Relaxed point defects in GeY2Ca3S4 (Cm)

Each is one defect in a periodic cell, named by the atoms that it adds and removes. Nearby atoms may have rearranged, and its site needn't be the most stable one. Unless it was free, the lattice is the bulk crystal's, which may come from another functional.

Y in place of one S atom (Ca15Ge5S19Y11, charge +4, atomic moments summing to 0.4 μB), loosely relaxed in r2SCAN:
50
Lattice="0.0149 8.5437 -6.4133 6.3953 5.6958 6.4015 6.425 -5.6958 -6.425" pbc="T T T"
Ca 5.183 2.832 -10.136
S 7.698 2.837 -8.884
Y 7.727 5.682 -8.876
S 10.264 5.617 -7.753
S 3.835 2.852 -7.701
Ca 3.812 5.625 -7.599
Y 6.391 -2.84 -6.361
Ge 6.42 -0.009 -6.414
Y 6.414 2.817 -6.383
Ge 6.502 5.746 -6.386
Y 5.841 8.392 -6.396
Ca 9.011 -0.041 -5.197
Ca 2.596 2.926 -5.08
Ca 9.08 5.591 -5.117
S 8.949 2.804 -5.046
S 2.475 5.727 -5.011
Ca 2.42 8.539 -5.022
Ca 11.575 2.837 -3.892
S 5.226 -2.844 -3.791
Ca 5.164 0.041 -3.818
S 5.216 2.845 -3.795
Ca 5.095 5.68 -3.813
S 11.601 5.672 -3.842
S 5.091 8.496 -3.83
Y 7.696 2.891 -2.632
S 7.748 5.678 -2.574
S 1.285 2.853 -2.481
Y 1.255 5.663 -2.461
Y 7.663 8.579 -2.521
S 7.677 11.436 -2.457
S 7.801 -0.015 -2.43
Ca 10.586 -0.291 -1.897
S 3.634 -0.016 -1.324
S 10.214 2.681 -1.307
S 3.873 5.631 -1.294
Ca 10.256 5.709 -1.266
Ca 3.834 2.856 -1.209
Ca 3.826 8.482 -1.248
Y 6.486 5.725 -0.112
Ge 6.454 8.529 -0.09
Ge 12.617 0.006 -0.035
Y 8.783 0.792 0.007
Ge 6.701 2.607 0.05
Y 6.376 11.368 0.053
S 2.504 2.827 1.393
S 8.906 5.877 1.393
Ca 9.095 3.31 1.669
S 5.307 5.634 2.27
Ca 5.145 2.724 2.535
Y 7.602 5.773 3.914

Y in place of one Ge atom (Ca15Ge4S20Y11, charge +1), relaxed in r2SCAN:
50
Lattice="0.0149 8.5437 -6.4133 6.3953 5.6958 6.4015 6.425 -5.6958 -6.425" pbc="T T T"
Ca 4.837 2.874 -9.871
S 7.716 2.872 -9.174
Y 7.66 5.7 -8.976
S 10.2 5.651 -7.796
Ca 3.802 5.765 -7.68
S 3.761 2.878 -7.511
Y 6.302 -2.603 -6.555
Ge 6.428 0.101 -6.518
Ge 6.41 5.709 -6.493
Y 6.391 2.913 -6.342
Y 0.648 8.514 -5.567
Ca 9.006 -0.014 -5.157
S 2.324 6.004 -5.178
S 8.9 2.837 -5.085
Ca 8.989 5.689 -5.146
S 9.006 8.539 -5.074
Ca 3.349 8.578 -5.113
Ca 2.517 2.84 -5.023
S 5.204 -2.935 -3.969
S 11.622 5.833 -3.994
Ca 5.106 -0.001 -3.868
S 5.162 2.864 -3.875
Ca 11.487 2.851 -3.868
Ca 5.177 5.688 -3.828
S 5.461 8.526 -3.773
S 7.76 -0.025 -2.588
S 1.239 2.895 -2.552
Y 1.242 5.735 -2.569
Y 7.665 2.831 -2.522
S 7.711 5.666 -2.529
S 7.696 11.361 -2.542
Y 7.74 8.505 -2.435
S 3.87 0.009 -1.392
S 3.793 5.684 -1.357
Ca 10.349 -0.013 -1.257
Ca 3.798 2.832 -1.318
S 10.197 2.866 -1.342
Ca 3.789 8.494 -1.267
Ca 10.167 5.713 -1.204
Ge 6.381 2.804 -0.059
Y 6.271 11.143 -0.14
Y 6.557 -0.007 -0.042
Y 6.378 5.625 0.041
Ge 6.392 8.456 -0.04
S 2.308 2.591 1.227
Ca 8.951 2.85 1.294
S 8.866 5.692 1.393
Ca 5.16 2.865 2.572
S 5.146 5.683 2.569
Y 7.637 5.691 3.946

Y in place of one Ge atom (Ca15Ge4S20Y11, charge +3), relaxed in r2SCAN:
50
Lattice="0.0149 8.5437 -6.4133 6.3953 5.6958 6.4015 6.425 -5.6958 -6.425" pbc="T T T"
Ca 4.782 3.071 -9.827
S 7.665 2.859 -9.162
Y 7.674 5.739 -9.003
S 10.25 5.691 -7.798
Ca 3.802 5.789 -7.656
S 3.723 2.875 -7.5
Ge 6.43 0.036 -6.497
Ge 6.442 5.697 -6.529
Y 6.381 -2.727 -6.408
Y 6.386 2.89 -6.35
Ca 8.999 5.696 -5.164
Y 0.45 7.775 -5.199
Ca 3.173 8.808 -5.196
Ca 9.019 0.026 -5.142
S 8.913 2.868 -5.092
S 2.385 5.927 -5.143
S 9.005 8.559 -5.078
Ca 2.536 2.852 -5.021
S 11.653 5.961 -4.076
S 5.174 -2.818 -3.916
Ca 5.115 0.038 -3.863
S 5.176 2.879 -3.884
Ca 11.493 2.864 -3.877
Ca 5.156 5.706 -3.872
S 5.344 8.537 -3.822
S 7.739 0.003 -2.567
S 7.702 11.371 -2.601
S 1.225 2.826 -2.492
Y 7.682 2.839 -2.546
Y 1.303 5.658 -2.456
S 7.712 5.668 -2.537
Y 7.698 8.453 -2.524
S 3.808 0.041 -1.385
S 3.819 5.707 -1.366
Ca 10.264 0.007 -1.308
S 10.272 2.839 -1.341
Ca 3.844 2.885 -1.333
Ca 3.773 8.508 -1.294
Ca 10.192 5.709 -1.21
Y 6.303 11.009 -0.27
Ge 6.403 2.801 -0.079
Y 6.516 -0.015 -0.038
Y 6.395 5.595 0.012
Ge 6.41 8.41 -0.043
Ca 8.981 2.862 1.247
S 2.472 2.878 1.291
S 8.871 5.698 1.392
Ca 5.136 2.887 2.532
S 5.192 5.71 2.597
Y 7.689 5.671 3.851

Y in place of one Ge atom (Ca15Ge4S20Y11, charge +5, atomic moments summing to 1.1 μB), loosely relaxed in r2SCAN:
50
Lattice="0.0149 8.5437 -6.4133 6.3953 5.6958 6.4015 6.425 -5.6958 -6.425" pbc="T T T"
Ca 4.771 2.858 -9.887
S 7.551 2.872 -8.905
Y 7.646 5.72 -8.934
Ca 3.797 5.748 -7.76
S 10.238 5.707 -7.786
S 3.739 2.879 -7.503
Y 6.319 -2.605 -6.549
Ge 6.428 0.057 -6.525
Ge 6.348 5.782 -6.495
Y 6.35 2.926 -6.348
Ca 3.749 8.577 -5.578
Ca 9.001 0.021 -5.201
Ca 8.979 5.668 -5.161
S 2.31 6.157 -5.191
Ca 2.525 2.846 -5.059
S 8.854 2.849 -5.088
S 9.014 8.544 -5.063
Y 0.887 8.555 -5.099
S 5.246 -2.999 -4.034
Ca 5.154 0.001 -3.954
S 11.646 5.865 -4.032
S 5.143 2.874 -3.893
Ca 11.447 2.87 -3.901
Ca 5.173 5.716 -3.833
S 5.445 8.532 -3.711
S 7.774 -0.021 -2.614
S 1.179 2.823 -2.556
Y 7.644 2.837 -2.553
Y 1.239 5.717 -2.552
S 7.714 5.668 -2.537
S 7.642 11.43 -2.539
Y 7.717 8.488 -2.424
S 3.655 -0.008 -1.729
Ca 3.783 2.839 -1.399
S 3.766 5.689 -1.391
Ca 10.284 -0.014 -1.326
S 10.231 2.813 -1.347
Ca 10.196 5.695 -1.278
Ca 3.794 8.518 -1.301
Ge 6.318 2.757 -0.086
Y 6.318 5.616 -0.062
Y 6.29 11.135 -0.115
Y 6.75 -0.002 -0.04
Ge 6.375 8.479 -0.022
S 2.287 2.419 1.229
Ca 8.963 2.847 1.236
S 8.836 5.683 1.249
Ca 5.123 2.81 2.55
S 5.125 5.667 2.541
Y 7.645 5.676 3.599

Y in place of one Ge atom (Ca15Ge4S20Y11, charge +4, atomic moments summing to 0.7 μB), loosely relaxed in r2SCAN:
50
Lattice="0.0149 8.5437 -6.4133 6.3953 5.6958 6.4015 6.425 -5.6958 -6.425" pbc="T T T"
Ca 4.788 2.851 -9.929
S 7.547 2.875 -8.905
Y 7.657 5.715 -8.948
Ca 3.801 5.741 -7.779
S 10.22 5.696 -7.784
S 3.755 2.878 -7.522
Y 6.305 -2.65 -6.548
Ge 6.425 0.047 -6.539
Ge 6.348 5.781 -6.504
Y 6.352 2.914 -6.354
Ca 3.78 8.574 -5.587
Ca 8.982 -0.002 -5.189
S 2.345 6.12 -5.179
S 8.852 2.842 -5.098
Ca 2.518 2.852 -5.063
Ca 8.967 5.669 -5.149
S 9.007 8.546 -5.068
Y 0.927 8.554 -5.143
S 5.225 -2.967 -4.01
Ca 5.146 -0.003 -3.97
S 11.614 5.823 -4.001
S 5.144 2.872 -3.901
Ca 11.445 2.873 -3.907
Ca 5.157 5.714 -3.837
S 5.446 8.533 -3.689
S 7.785 -0.024 -2.601
S 1.184 2.849 -2.565
Y 7.648 2.831 -2.558
Y 1.234 5.719 -2.554
S 7.703 5.661 -2.531
S 7.637 11.412 -2.542
Y 7.732 8.501 -2.424
S 3.67 -0.009 -1.733
Ca 3.781 2.84 -1.41
S 10.208 2.829 -1.354
S 3.764 5.686 -1.38
Ca 10.365 -0.009 -1.292
Ca 10.193 5.694 -1.273
Ca 3.784 8.519 -1.308
Y 6.767 -0.003 -0.051
Ge 6.314 2.753 -0.096
Y 6.281 11.188 -0.103
Y 6.328 5.627 -0.033
Ge 6.373 8.494 -0.039
S 2.321 2.453 1.232
Ca 8.947 2.861 1.252
S 8.821 5.691 1.265
Ca 5.107 2.816 2.546
S 5.108 5.67 2.514
Y 7.597 5.685 3.686

Y in place of one Ge atom (Ca15Ge4S20Y11, charge +6, atomic moments summing to 0.4 μB), loosely relaxed in r2SCAN:
50
Lattice="0.0149 8.5437 -6.4133 6.3953 5.6958 6.4015 6.425 -5.6958 -6.425" pbc="T T T"
Y 7.229 2.855 -11.462
Ca 4.72 2.862 -9.763
S 7.521 2.872 -8.885
Y 7.651 5.72 -8.928
S 10.23 5.703 -7.799
Ca 3.789 5.752 -7.758
S 3.715 2.883 -7.436
Y 6.302 -2.609 -6.587
Ge 6.436 0.051 -6.534
Ge 6.341 5.789 -6.498
Y 6.347 2.934 -6.319
Ca 3.818 8.571 -5.608
Ca 9.012 0.051 -5.205
Ca 8.986 5.677 -5.163
S 2.266 6.299 -5.216
S 8.856 2.862 -5.091
S 9.046 8.543 -5.051
Ca 2.514 2.808 -5.023
S 5.278 -3.1 -4.074
S 11.689 5.981 -4.082
Ca 5.169 -0.007 -3.961
S 5.142 2.872 -3.889
Ca 11.445 2.881 -3.906
Ca 5.2 5.716 -3.819
S 5.461 8.532 -3.712
S 7.773 -0.026 -2.632
S 1.173 2.824 -2.559
Y 7.644 2.841 -2.556
Y 1.253 5.716 -2.55
S 7.724 5.67 -2.533
S 7.651 11.427 -2.549
Y 7.719 8.489 -2.419
S 3.67 -0.014 -1.75
Ca 10.272 -0.014 -1.355
Ca 3.78 2.834 -1.411
S 10.226 2.817 -1.358
S 3.768 5.693 -1.395
Ca 10.182 5.692 -1.251
Ca 3.793 8.52 -1.302
Y 6.28 11.142 -0.155
Y 6.79 0 -0.052
Ge 6.308 2.749 -0.086
Y 6.32 5.609 -0.056
Ge 6.375 8.49 -0.015
S 2.242 2.274 1.208
Ca 8.963 2.838 1.231
S 8.839 5.669 1.254
Ca 5.137 2.809 2.548
S 5.133 5.671 2.536
Y 7.651 5.664 3.598

Y in place of one Ca atom (Ca29Ge10S40Y21, charge +1), relaxed in r2SCAN:
100
Lattice="0.0297 -5.6958 -12.8265 6.3953 -11.3917 6.4015 -12.8054 -2.8479 -6.3898" pbc="T T T"
S -11.477 -8.548 -15.391
Ca -8.956 -14.24 -14.078
S -8.972 -11.396 -14.135
Ca -8.96 -8.546 -14.072
Ge -6.361 -14.245 -12.86
Ge -6.372 -8.541 -12.87
Y -6.405 -17.066 -12.812
Y -6.388 -11.388 -12.803
S -3.89 -17.149 -11.469
Ca -3.798 -14.238 -11.524
S -3.896 -11.396 -11.46
S -10.309 -8.544 -11.45
Ca -3.808 -8.546 -11.521
Ca -10.213 -5.697 -11.516
S -3.89 -5.698 -11.461
Ca -1.273 -17.084 -10.259
Ca -7.692 -14.24 -10.25
S -1.204 -14.242 -10.283
S -7.613 -11.391 -10.27
Ca -1.284 -11.392 -10.262
Ca -7.691 -8.546 -10.253
S -1.202 -8.54 -10.288
S -7.614 -5.69 -10.269
Ca -1.299 -5.696 -10.253
Y -5.135 -17.072 -8.902
S 1.306 -17.091 -8.945
S -5.1 -14.245 -8.934
Y 1.277 -14.239 -8.915
Y -5.13 -11.391 -8.908
S 1.311 -11.394 -8.949
Y 1.275 -8.561 -8.91
S -5.106 -8.544 -8.934
S -11.519 -5.69 -8.921
Y -5.132 -5.696 -8.903
S -2.582 -17.088 -7.733
Ca 3.844 -17.089 -7.687
Ca -2.558 -14.24 -7.679
S 3.841 -14.249 -7.738
Ca -8.97 -11.395 -7.668
S -2.578 -11.392 -7.727
S -8.991 -8.545 -7.719
Ca -2.562 -8.547 -7.683
Ca -8.964 -5.711 -7.685
S -2.575 -5.696 -7.726
Ge -6.384 -17.09 -6.456
Ge 0.026 -14.237 -6.458
Ge -6.383 -11.396 -6.453
Ge 0.027 -8.538 -6.464
Ge -6.388 -5.694 -6.45
Y 0.005 -17.082 -6.406
Y -6.408 -14.238 -6.397
Y 0.007 -11.391 -6.405
Y -6.402 -8.546 -6.393
Y 0.002 -5.695 -6.397
Y -6.393 -2.849 -6.388
Ca 2.588 -14.236 -5.117
Ca -3.82 -11.389 -5.113
S 2.497 -11.392 -5.053
Ca 2.594 -8.544 -5.123
Ca -3.82 -5.695 -5.111
Y -10.297 -2.848 -5.116
S -3.909 -14.242 -5.03
S -3.911 -8.544 -5.044
S -10.316 -5.635 -5.043
S -3.917 -2.847 -5.039
S 5.191 -14.241 -3.884
S -1.22 -11.392 -3.869
S -7.63 -8.537 -3.855
Ca -1.295 -8.543 -3.85
S -1.218 -5.696 -3.871
Ca -1.297 -2.855 -3.856
S -7.694 -2.847 -3.882
Ca -1.292 -14.239 -3.846
Ca -7.708 -11.387 -3.846
Ca -7.696 -5.698 -3.836
Y -5.152 -14.239 -2.511
S 1.285 -14.241 -2.528
S -5.124 -11.397 -2.518
Y 1.263 -11.39 -2.501
Y -5.143 -8.542 -2.496
S 1.292 -8.543 -2.532
S -5.119 -5.692 -2.519
Y 1.265 -5.698 -2.507
Y -5.145 -2.845 -2.491
S -2.631 -14.238 -1.252
Ca 3.832 -14.242 -1.281
Ca -2.569 -11.379 -1.285
S 3.818 -11.395 -1.324
S -2.592 -8.54 -1.313
Ca -2.575 -5.699 -1.264
S -2.589 -2.843 -1.315
Ge -6.369 -14.239 -0.012
Ge 0.007 -11.395 -0.045
Y -0.003 -8.548 0.01
Ge 0.018 -5.691 -0.044
Y -0.024 -2.87 0
Ca 2.575 -11.389 1.292
Ca 2.583 -5.696 1.29
S 2.483 -8.541 1.362
S 5.181 -11.393 2.546

Ca in place of one Y atom (Ca31Ge10S40Y19, charge -1), relaxed in r2SCAN:
100
Lattice="0.0297 -5.6958 -12.8265 6.3953 -11.3917 6.4015 -12.8054 -2.8479 -6.3898" pbc="T T T"
S -11.498 -8.542 -15.333
Ca -8.945 -14.242 -14.083
S -8.974 -11.398 -14.135
Ca -8.931 -8.547 -14.095
Ge -6.367 -14.242 -12.855
Y -6.388 -17.083 -12.804
Y -6.379 -11.369 -12.816
Ge -6.386 -8.541 -12.831
Y -6.377 -5.717 -12.814
S -3.893 -17.084 -11.46
Ca -3.802 -14.24 -11.526
S -3.888 -11.394 -11.455
Ca -3.813 -8.541 -11.542
Ca -10.203 -5.699 -11.516
S -3.886 -5.69 -11.457
S -10.312 -8.543 -11.443
Ca -1.264 -17.102 -10.262
Ca -7.684 -14.241 -10.255
S -1.203 -14.236 -10.285
S -7.613 -11.399 -10.262
Ca -1.275 -11.392 -10.267
Ca -7.683 -8.542 -10.262
S -1.198 -8.544 -10.277
S -7.612 -5.684 -10.263
Ca -1.275 -5.699 -10.267
Y -5.123 -17.087 -8.906
S 1.314 -17.02 -8.948
S -5.098 -14.236 -8.934
Y 1.28 -14.241 -8.911
Y -5.13 -11.388 -8.906
S 1.312 -11.385 -8.944
S -5.096 -8.545 -8.923
Y 1.284 -8.54 -8.916
S -11.504 -5.701 -8.927
Y -5.131 -5.698 -8.907
S -2.576 -17.084 -7.737
Ca 3.847 -17.105 -7.697
Ca -2.552 -14.242 -7.683
S 3.838 -14.239 -7.74
Ca -8.964 -11.392 -7.67
S -2.575 -11.391 -7.732
S -8.982 -8.544 -7.719
Ca -2.553 -8.546 -7.683
Ca -8.965 -5.695 -7.669
S -2.575 -5.699 -7.733
Ge -6.374 -17.087 -6.451
Ge 0.024 -14.233 -6.456
Ge 0.031 -8.542 -6.458
Ge -6.381 -5.701 -6.453
Y -6.396 -14.242 -6.395
Ge -6.38 -11.394 -6.448
Y 0.013 -11.393 -6.4
Y -6.396 -8.545 -6.392
Y 0.015 -5.696 -6.405
Y -6.398 -2.849 -6.383
Ca 2.592 -14.237 -5.125
Ca -3.815 -11.394 -5.112
S 2.505 -11.388 -5.057
Ca 2.6 -8.538 -5.125
Ca -3.819 -5.695 -5.107
S -3.879 -2.851 -5.106
Ca -10.23 -2.848 -5.105
S -3.906 -14.242 -5.049
S -3.902 -8.552 -5.047
S -10.317 -5.701 -5.035
Ca -1.29 -14.239 -3.854
S 5.193 -14.243 -3.878
S -1.218 -11.385 -3.865
S -7.627 -8.547 -3.859
Ca -1.291 -8.543 -3.851
S -1.214 -5.695 -3.869
S -7.684 -2.847 -3.9
Ca -7.703 -11.392 -3.84
Ca -7.691 -5.683 -3.836
Ca -1.301 -2.848 -3.85
Ca -5.122 -2.848 -2.555
Y -5.142 -14.241 -2.49
S 1.296 -14.241 -2.536
S -5.114 -11.4 -2.523
Y 1.268 -11.395 -2.503
Y -5.144 -8.541 -2.484
S 1.297 -8.549 -2.533
S -5.111 -5.765 -2.524
Y 1.269 -5.699 -2.5
S -2.592 -14.239 -1.326
Ca 3.842 -14.243 -1.279
Ca -2.571 -11.394 -1.264
S 3.821 -11.39 -1.33
S -2.584 -8.548 -1.313
Ca -2.577 -5.684 -1.27
S -2.524 -2.849 -1.287
Ge 0.017 -11.392 -0.052
Ge -6.395 -14.233 -0.039
Y -0.005 -8.542 0.009
Ge 0.02 -5.702 -0.047
Y -0.015 -2.847 0.003
Ca 2.576 -11.394 1.296
Ca 2.582 -5.693 1.29
S 2.492 -8.543 1.353
S 5.184 -11.391 2.528
